Relaxed surfaces of Mn5Zn2Si (I4/mmm)

Miller indices refer to the conventional cell with roughly a = 3.8 Å, c = 14.2 Å. A slab's termination, or an adsorbate's site, needn't be the most stable one. Unless it was free, the lattice is the bulk crystal's, which may come from another functional.

A (001) slab (10 Mn, 2 Si and 4 Zn atoms, net moment 15.5 μB), relaxed in RPBE with the first 8 atoms held:
16
Lattice="3.7999 0 0 0 3.7999 0 0 0 26.7378" pbc="T T F"
Mn 1.9 0 5.873
Mn 0 1.9 5.873
Mn 0 0 7.57
Si 1.9 1.9 7.62
Mn 1.9 0 9.273
Mn 0 1.9 9.273
Zn 0 0 11.158
Zn 1.9 1.9 11.176
Mn 1.9 0 13.064
Mn 0 1.9 13.064
Mn 1.9 1.9 14.749
Si 0 0 14.766
Mn 1.9 0 16.456
Mn 0 1.9 16.456
Zn 0 0 18.296
Zn 1.9 1.9 18.252

A (001) slab with H added as an adsorbate (1 H, 40 Mn, 8 Si and 16 Zn atoms, net moment 60.9 μB), relaxed in RPBE with the first 32 atoms held:
65
Lattice="7.5998 0 0 0 7.5998 0 0 0 26.7378" pbc="T T F"
Zn 0 0 5.951
Zn 3.8 0 5.951
Zn 1.9 1.9 5.994
Zn 5.7 1.9 5.994
Zn 0 3.8 5.951
Zn 3.8 3.8 5.951
Zn 1.9 5.7 5.994
Zn 5.7 5.7 5.994
Mn 1.9 0 7.789
Mn 5.7 0 7.789
Mn 0 1.9 7.789
Mn 3.8 1.9 7.789
Mn 1.9 3.8 7.789
Mn 5.7 3.8 7.789
Mn 0 5.7 7.789
Mn 3.8 5.7 7.789
Si 0 0 9.485
Si 3.8 0 9.485
Mn 1.9 1.9 9.485
Mn 5.7 1.9 9.485
Si 0 3.8 9.485
Si 3.8 3.8 9.485
Mn 1.9 5.7 9.485
Mn 5.7 5.7 9.485
Mn 1.9 0 11.176
Mn 5.7 0 11.176
Mn 0 1.9 11.176
Mn 3.8 1.9 11.176
Mn 1.9 3.8 11.176
Mn 5.7 3.8 11.176
Mn 0 5.7 11.176
Mn 3.8 5.7 11.176
Zn 0 0 13.089
Zn 3.8 0 13.083
Zn 1.902 1.902 13.06
Zn 5.697 1.902 13.06
Zn 0 3.8 13.083
Zn 3.8 3.8 13.092
Zn 1.902 5.697 13.06
Zn 5.698 5.698 13.06
Mn 1.918 0 14.956
Mn 5.681 0 14.956
Mn 0 1.918 14.956
Mn 3.8 1.903 14.973
Mn 1.903 3.8 14.973
Mn 5.696 3.8 14.973
Mn 0 5.681 14.956
Mn 3.8 5.696 14.973
Mn 0 0 16.559
Si 1.897 1.897 16.625
Si 5.702 1.897 16.625
Si 1.897 5.702 16.625
Si 5.702 5.702 16.625
Mn 3.8 0 16.688
Mn 0 3.8 16.688
Mn 3.799 3.799 16.693
Mn 1.845 0 18.352
Mn 5.754 0 18.352
Mn 0 1.845 18.352
Mn 3.799 1.872 18.39
Mn 1.872 3.799 18.39
Mn 5.727 3.799 18.391
Mn 3.799 5.727 18.391
Mn 0 5.754 18.352
H 0 0 19.096

A (001) slab with N added as an adsorbate (40 Mn, 1 N, 8 Si and 16 Zn atoms, net moment 59 μB), relaxed in RPBE with the first 32 atoms held:
65
Lattice="7.5998 0 0 0 7.5998 0 0 0 26.7378" pbc="T T F"
Zn 0 0 5.951
Zn 3.8 0 5.951
Zn 1.9 1.9 5.994
Zn 5.7 1.9 5.994
Zn 0 3.8 5.951
Zn 3.8 3.8 5.951
Zn 1.9 5.7 5.994
Zn 5.7 5.7 5.994
Mn 1.9 0 7.789
Mn 5.7 0 7.789
Mn 0 1.9 7.789
Mn 3.8 1.9 7.789
Mn 1.9 3.8 7.789
Mn 5.7 3.8 7.789
Mn 0 5.7 7.789
Mn 3.8 5.7 7.789
Si 0 0 9.485
Si 3.8 0 9.485
Mn 1.9 1.9 9.485
Mn 5.7 1.9 9.485
Si 0 3.8 9.485
Si 3.8 3.8 9.485
Mn 1.9 5.7 9.485
Mn 5.7 5.7 9.485
Mn 1.9 0 11.176
Mn 5.7 0 11.176
Mn 0 1.9 11.176
Mn 3.8 1.9 11.176
Mn 1.9 3.8 11.176
Mn 5.7 3.8 11.176
Mn 0 5.7 11.176
Mn 3.8 5.7 11.176
Zn 0 0 13.078
Zn 3.8 0 13.09
Zn 1.899 1.899 13.061
Zn 5.7 1.899 13.061
Zn 0 3.8 13.09
Zn 3.8 3.8 13.084
Zn 1.899 5.7 13.061
Zn 5.7 5.7 13.061
Mn 1.894 0 14.965
Mn 5.706 0 14.965
Mn 0 1.894 14.965
Mn 3.8 1.908 14.965
Mn 1.908 3.8 14.965
Mn 5.692 3.8 14.965
Mn 0 5.706 14.965
Mn 3.8 5.692 14.965
Mn 0 0 16.64
Mn 3.8 0 16.638
Si 1.904 1.904 16.626
Si 5.696 1.904 16.626
Mn 0 3.8 16.638
Si 1.904 5.696 16.626
Si 5.696 5.696 16.626
Mn 3.8 3.8 16.677
Mn 1.918 0 18.318
Mn 5.681 0 18.318
Mn 0 1.918 18.318
Mn 0 5.681 18.318
Mn 3.8 1.888 18.37
Mn 1.888 3.8 18.37
Mn 5.712 3.8 18.37
Mn 3.8 5.712 18.37
N 0 0 18.614

A (001) slab (40 Mn, 8 Si and 16 Zn atoms, net moment 62 μB), relaxed in RPBE with the first 32 atoms held:
64
Lattice="7.5998 0 0 0 7.5998 0 0 0 26.7378" pbc="T T F"
Zn 0 0 5.951
Zn 3.8 0 5.951
Zn 1.9 1.9 5.994
Zn 5.7 1.9 5.994
Zn 0 3.8 5.951
Zn 3.8 3.8 5.951
Zn 1.9 5.7 5.994
Zn 5.7 5.7 5.994
Mn 1.9 0 7.789
Mn 5.7 0 7.789
Mn 0 1.9 7.789
Mn 3.8 1.9 7.789
Mn 1.9 3.8 7.789
Mn 5.7 3.8 7.789
Mn 0 5.7 7.789
Mn 3.8 5.7 7.789
Si 0 0 9.485
Si 3.8 0 9.485
Mn 1.9 1.9 9.485
Mn 5.7 1.9 9.485
Si 0 3.8 9.485
Si 3.8 3.8 9.485
Mn 1.9 5.7 9.485
Mn 5.7 5.7 9.485
Mn 1.9 0 11.176
Mn 5.7 0 11.176
Mn 0 1.9 11.176
Mn 3.8 1.9 11.176
Mn 1.9 3.8 11.176
Mn 5.7 3.8 11.176
Mn 0 5.7 11.176
Mn 3.8 5.7 11.176
Zn 0 0 13.086
Zn 3.8 0 13.086
Zn 1.9 1.9 13.058
Zn 5.7 1.9 13.058
Zn 0 3.8 13.086
Zn 3.8 3.8 13.087
Zn 1.9 5.7 13.058
Zn 5.7 5.7 13.058
Mn 1.9 0 14.963
Mn 5.7 0 14.963
Mn 0 1.9 14.963
Mn 3.8 1.9 14.963
Mn 1.9 3.8 14.963
Mn 5.7 3.8 14.963
Mn 0 5.7 14.963
Mn 3.8 5.7 14.963
Si 1.9 1.9 16.616
Si 5.699 1.9 16.616
Si 1.9 5.699 16.616
Si 5.699 5.699 16.616
Mn 0 0 16.665
Mn 3.8 0 16.666
Mn 0 3.8 16.666
Mn 3.8 3.8 16.668
Mn 1.9 0 18.368
Mn 5.7 0 18.368
Mn 0 1.9 18.368
Mn 3.8 1.9 18.371
Mn 1.9 3.8 18.371
Mn 5.7 3.8 18.371
Mn 0 5.7 18.368
Mn 3.8 5.7 18.371
